Relaxed structures: P63/mmc Zr2InN(0001) on Cmcm InPO4(001)

9 cells of Zr2InN(0001) on 4 of InPO4(001), with [5-4-10] along [310]; the film is strained by +4.6% and −3.8% in the plane and −0.2% along its normal. The learned potential PET-MAD placed the film on the substrate, for up to three pairs of terminations. DFT then relaxed up to 6 Å on each side of the interface, with the rest of the substrate held and the rest of the film rigid, and the same atoms of each slab alone.

The interface (42 In, 18 N, 96 O, 24 P and 36 Zr atoms), relaxed in r2SCAN+rVV10:
216
Lattice="1.1544 8.8514 0 -9.5663 0 0 0 0 48" pbc="T T F"
O -6.561 1.025 7.091
O -1.778 1.025 7.091
O -8.407 6.479 7.124
O -3.624 6.479 7.124
In -3.945 8.495 7.333
In 0.838 8.495 7.333
O -5.431 5.176 8.423
O -0.648 5.176 8.423
O -8.552 0.695 8.536
O -3.768 0.695 8.536
P -7.197 1.517 8.455
P -2.413 1.517 8.455
O -7.455 2.999 8.453
O -2.672 2.999 8.453
P -4.228 6.065 8.553
P 0.555 6.065 8.553
O -4.652 7.515 9.05
O 0.131 7.515 9.05
O -8.003 5.602 9.567
O -3.22 5.602 9.567
O -6.36 1.171 9.669
O -1.577 1.171 9.669
In -6.571 4.239 10.017
In -1.788 4.239 10.017
In -3.681 8.835 10.45
In 1.102 8.835 10.45
O -4.877 3.297 10.687
O -0.094 3.297 10.687
O -6.724 7.788 10.753
O -1.941 7.788 10.753
O -6.063 5.688 11.945
O -1.28 5.688 11.945
O -9.002 1.304 12.014
O -4.219 1.304 12.014
P -9.02 2.881 11.998
P -4.236 2.881 11.998
O -7.556 3.411 11.951
O -2.773 3.411 11.951
P -6.083 7.236 12.009
P -1.3 7.236 12.009
O -4.603 7.783 12.057
O 0.18 7.783 12.057
O -4.902 3.288 13.297
O -0.119 3.288 13.297
O -6.717 7.714 13.297
O -1.933 7.714 13.297
In -4.783 0 13.702
In 0 0 13.702
In -6.598 4.426 13.702
In -1.814 4.426 13.702
O -6.479 1.137 14.107
O -1.695 1.137 14.107
O -8.293 5.563 14.107
O -3.51 5.563 14.107
O -8.596 1.025 15.398
O -3.813 1.025 15.398
P -7.132 1.576 15.398
P -2.349 1.576 15.398
O -7.178 3.139 15.398
O -2.395 3.139 15.398
O -5.627 5.451 15.398
O -0.844 5.451 15.398
P -4.163 6.001 15.398
P 0.62 6.001 15.398
O -4.209 7.565 15.398
O 0.574 7.565 15.398
O -6.479 1.137 16.688
O -1.695 1.137 16.688
O -8.293 5.563 16.688
O -3.51 5.563 16.688
In -4.783 0 17.094
In 0 0 17.094
In -6.598 4.426 17.094
In -1.814 4.426 17.094
O -4.902 3.288 17.499
O -0.119 3.288 17.499
O -6.717 7.714 17.499
O -1.933 7.714 17.499
O -8.986 1.287 18.79
O -4.203 1.287 18.79
P -9.032 2.85 18.79
P -4.249 2.85 18.79
O -7.568 3.401 18.79
O -2.785 3.401 18.79
O -6.017 5.712 18.79
O -1.234 5.712 18.79
P -6.063 7.276 18.79
P -1.28 7.276 18.79
O -4.599 7.826 18.79
O 0.184 7.826 18.79
O -4.902 3.288 20.08
O -0.119 3.288 20.08
O -6.717 7.714 20.08
O -1.933 7.714 20.08
In -4.783 0 20.485
In 0 0 20.485
In -6.598 4.426 20.485
In -1.814 4.426 20.485
O -6.479 1.137 20.891
O -1.695 1.137 20.891
O -8.293 5.563 20.891
O -3.51 5.563 20.891
O -2.497 3.163 22.128
O -5.688 5.5 22.102
P -4.248 6.02 22.132
O -8.552 0.912 22.244
O -3.771 0.978 22.199
P -7.137 1.556 22.187
P -2.355 1.608 22.154
O -7.276 3.125 22.152
O -0.846 5.322 22.248
P 0.612 5.929 22.201
O 0.497 7.504 22.207
O -4.214 7.592 22.178
O -6.257 1.316 23.427
O -1.625 1.325 23.454
O -8.277 5.492 23.487
O -3.617 5.598 23.475
In -2.006 4.33 23.882
In -3.55 8.833 23.871
In 0.812 8.662 23.98
In -6.692 4.03 24.058
O -1.768 7.797 24.329
O -6.8 8.33 24.46
O -8.155 2.4 24.935
O -3.694 3.33 24.961
O -0.861 3.382 25.297
O 0.223 7.091 25.464
O -4.586 7.877 25.462
O -3.769 0.913 25.606
O -1.927 5.661 25.607
P -1.328 7.058 25.577
P 0.149 2.338 25.727
P -6.073 8.139 25.749
O -0.427 0.914 25.91
In -4.733 5.319 25.85
P -3.898 2.322 26.077
In -8.244 5.311 26.196
O -6.591 6.849 26.42
O -5.266 2.484 26.831
O -7.397 0.346 26.882
O -1.613 7.64 27.024
O -2.881 2.608 27.257
O -9.205 2.686 27.291
Zr -9.158 0.769 28.426
Zr -2.759 0.678 28.514
Zr -5.946 0.857 28.483
Zr -1.313 3.774 28.515
Zr -3.094 6.694 28.524
Zr -7.813 3.838 28.608
Zr -4.589 3.785 28.571
Zr -6.316 6.636 28.578
Zr 0.014 6.747 28.597
N -7.629 1.776 29.702
N -4.373 1.772 29.716
N -1.261 1.806 29.671
N -3.008 4.731 29.743
N -4.757 7.694 29.732
N 0.187 4.766 29.825
N -7.905 7.657 29.774
N -1.577 7.691 29.831
N -6.216 4.791 29.851
Zr -6.075 2.798 30.977
Zr -2.878 2.773 30.982
Zr 0.293 2.75 31.004
Zr -7.842 5.739 31.049
Zr -4.607 5.729 31.01
Zr -1.461 5.715 31
Zr -6.364 8.706 30.952
Zr -3.198 8.687 30.993
Zr 0.027 8.7 30.995
In -9.122 0.88 33.457
In -5.933 0.88 33.457
In -2.744 0.88 33.457
In -7.674 3.831 33.457
In -4.485 3.831 33.457
In -1.297 3.831 33.457
In -6.226 6.781 33.457
In -3.038 6.781 33.457
In 0.151 6.781 33.457
Zr -6.072 2.791 35.924
Zr -2.883 2.791 35.924
Zr 0.305 2.791 35.924
Zr -7.813 5.741 35.924
Zr -4.624 5.741 35.924
Zr -1.436 5.741 35.924
Zr -6.365 8.691 35.924
Zr -3.177 8.691 35.924
Zr 0.012 8.691 35.924
N -7.616 1.812 37.188
N -4.427 1.812 37.188
N -1.238 1.812 37.188
N -6.168 4.762 37.188
N -2.979 4.762 37.188
N 0.21 4.762 37.188
N -7.909 7.713 37.188
N -4.72 7.713 37.188
N -1.531 7.713 37.188
Zr -9.16 0.828 38.403
Zr -5.971 0.828 38.403
Zr -2.782 0.828 38.403
Zr -7.712 3.779 38.403
Zr -4.523 3.779 38.403
Zr -1.335 3.779 38.403
Zr -6.264 6.729 38.403
Zr -3.075 6.729 38.403
Zr 0.113 6.729 38.403
In -6.094 2.77 40.896
In -2.905 2.77 40.896
In 0.283 2.77 40.896
In -7.835 5.72 40.896
In -4.647 5.72 40.896
In -1.458 5.72 40.896
In -6.388 8.671 40.896
In -3.199 8.671 40.896
In -0.01 8.671 40.896

The slab of Cmcm InPO4(001) alone (24 In, 96 O and 24 P atoms), relaxed in r2SCAN+rVV10:
144
Lattice="1.1544 8.8514 0 -9.5663 0 0 0 0 33.6" pbc="T T F"
O -6.561 1.025 7.036
O -1.778 1.025 7.036
O -8.407 6.479 7.068
O -3.624 6.479 7.068
In -3.945 8.495 7.278
In 0.838 8.495 7.278
P -7.197 1.517 8.399
P -2.413 1.517 8.399
O -7.455 2.999 8.397
O -2.672 2.999 8.397
O -5.431 5.176 8.367
O -0.648 5.176 8.367
O -8.552 0.695 8.48
O -3.768 0.695 8.48
P -4.228 6.065 8.498
P 0.555 6.065 8.498
O -4.652 7.515 8.995
O 0.131 7.515 8.995
O -8.003 5.602 9.511
O -3.22 5.602 9.511
O -6.36 1.171 9.614
O -1.577 1.171 9.614
In -6.571 4.239 9.961
In -1.788 4.239 9.961
In -3.681 8.835 10.394
In 1.102 8.835 10.394
O -4.877 3.297 10.632
O -0.094 3.297 10.632
O -6.724 7.788 10.698
O -1.941 7.788 10.698
P -9.02 2.881 11.942
P -4.236 2.881 11.942
O -7.556 3.411 11.896
O -2.773 3.411 11.896
O -6.063 5.688 11.889
O -1.28 5.688 11.889
O -9.002 1.304 11.959
O -4.219 1.304 11.959
P -6.083 7.236 11.954
P -1.3 7.236 11.954
O -4.603 7.783 12.002
O 0.18 7.783 12.002
O -4.902 3.288 13.241
O -0.119 3.288 13.241
O -6.717 7.714 13.241
O -1.933 7.714 13.241
In -4.783 0 13.646
In 0 0 13.646
In -6.598 4.426 13.646
In -1.814 4.426 13.646
O -6.479 1.137 14.052
O -1.695 1.137 14.052
O -8.293 5.563 14.052
O -3.51 5.563 14.052
O -8.596 1.025 15.342
O -3.813 1.025 15.342
P -7.132 1.576 15.342
P -2.349 1.576 15.342
O -7.178 3.139 15.342
O -2.395 3.139 15.342
O -5.627 5.451 15.342
O -0.844 5.451 15.342
P -4.163 6.001 15.342
P 0.62 6.001 15.342
O -4.209 7.565 15.342
O 0.574 7.565 15.342
O -6.479 1.137 16.633
O -1.695 1.137 16.633
O -8.293 5.563 16.633
O -3.51 5.563 16.633
In -4.783 0 17.038
In 0 0 17.038
In -6.598 4.426 17.038
In -1.814 4.426 17.038
O -4.902 3.288 17.444
O -0.119 3.288 17.444
O -6.717 7.714 17.444
O -1.933 7.714 17.444
O -8.986 1.287 18.734
O -4.203 1.287 18.734
P -9.032 2.85 18.734
P -4.249 2.85 18.734
O -7.568 3.401 18.734
O -2.785 3.401 18.734
O -6.017 5.712 18.734
O -1.234 5.712 18.734
P -6.063 7.276 18.734
P -1.28 7.276 18.734
O -4.599 7.826 18.734
O 0.184 7.826 18.734
O -4.902 3.288 20.024
O -0.119 3.288 20.024
O -6.717 7.714 20.024
O -1.933 7.714 20.024
In -4.783 0 20.43
In 0 0 20.43
In -6.598 4.426 20.43
In -1.814 4.426 20.43
O -6.479 1.137 20.835
O -1.695 1.137 20.835
O -8.293 5.563 20.835
O -3.51 5.563 20.835
O -7.225 3.156 22.043
O -2.442 3.156 22.043
O -8.671 1.083 22.105
O -3.888 1.083 22.105
P -7.205 1.585 22.077
P -2.422 1.585 22.076
O -5.58 5.413 22.093
O -0.797 5.413 22.093
P -4.145 6.066 22.115
P 0.637 6.066 22.115
O -4.252 7.589 22.122
O 0.531 7.589 22.121
O -6.621 1.237 23.441
O -1.839 1.238 23.442
O -8.214 5.571 23.417
O -3.432 5.57 23.417
In -6.43 4.273 23.666
In -1.648 4.274 23.667
O -7.032 7.998 24.145
O -2.25 7.998 24.148
In -4.834 0.605 24.179
In -0.052 0.604 24.178
O -4.771 3.098 24.176
O 0.012 3.102 24.175
O -5.703 5.981 24.778
O -0.922 5.981 24.781
P -6.211 7.39 25.256
P -1.429 7.39 25.259
O -7.457 3.769 25.395
O -2.675 3.77 25.397
P -8.859 3.08 25.577
P -4.076 3.08 25.579
O -4.898 8.105 25.589
O -0.115 8.105 25.59
In -8.59 5.82 25.713
In -3.807 5.821 25.716
O -8.817 1.601 25.917
O -4.034 1.6 25.921
O -7.118 7.05 26.468
O -2.335 7.051 26.472
O -4.724 4.075 26.557
O 0.061 4.075 26.558

The strained slab of P63/mmc Zr2InN(0001) alone (18 In, 18 N and 36 Zr atoms), relaxed in r2SCAN+rVV10:
72
Lattice="1.1544 8.8514 0 -9.5663 0 0 0 0 25.6" pbc="T T F"
Zr -9.323 1.032 6.638
Zr -6.134 1.032 6.638
Zr -2.946 1.032 6.638
Zr -7.875 3.982 6.638
Zr -4.686 3.982 6.638
Zr -1.498 3.982 6.638
Zr -6.428 6.933 6.638
Zr -3.239 6.933 6.638
Zr -0.05 6.933 6.638
N -7.776 1.992 7.88
N -4.587 1.992 7.88
N -1.398 1.992 7.88
N -6.328 4.943 7.88
N -3.139 4.943 7.88
N 0.049 4.943 7.88
N -8.069 7.893 7.88
N -4.881 7.893 7.88
N -1.692 7.893 7.88
Zr -7.671 0.029 9.089
Zr -4.482 0.029 9.089
Zr -1.293 0.029 9.089
Zr -6.223 2.979 9.089
Zr -3.034 2.979 9.089
Zr 0.155 2.98 9.089
Zr -7.964 5.93 9.089
Zr -4.775 5.93 9.089
Zr -1.587 5.93 9.089
In -9.275 1.067 11.557
In -6.086 1.067 11.557
In -2.897 1.067 11.557
In -7.827 4.018 11.557
In -4.638 4.018 11.557
In -1.449 4.018 11.557
In -6.379 6.968 11.557
In -3.19 6.968 11.557
In -0.002 6.968 11.557
Zr -7.673 0.027 14.024
Zr -4.484 0.027 14.024
Zr -1.295 0.027 14.024
Zr -6.225 2.978 14.024
Zr -3.036 2.978 14.024
Zr 0.153 2.978 14.024
Zr -7.966 5.928 14.024
Zr -4.777 5.928 14.024
Zr -1.588 5.928 14.024
N -7.768 1.999 15.287
N -4.58 1.999 15.287
N -1.391 1.999 15.287
N -6.321 4.949 15.287
N -3.132 4.949 15.287
N 0.057 4.949 15.287
N -8.062 7.9 15.287
N -4.873 7.9 15.287
N -1.684 7.9 15.287
Zr -9.313 1.015 16.503
Zr -6.124 1.015 16.503
Zr -2.935 1.015 16.503
Zr -7.865 3.966 16.503
Zr -4.676 3.966 16.503
Zr -1.487 3.966 16.503
Zr -6.417 6.916 16.503
Zr -3.228 6.916 16.503
Zr -0.04 6.916 16.503
In -7.695 0.006 18.996
In -4.506 0.006 18.996
In -1.317 0.006 18.996
In -6.247 2.957 18.996
In -3.058 2.957 18.996
In 0.13 2.957 18.996
In -7.988 5.907 18.996
In -4.799 5.907 18.996
In -1.611 5.907 18.996
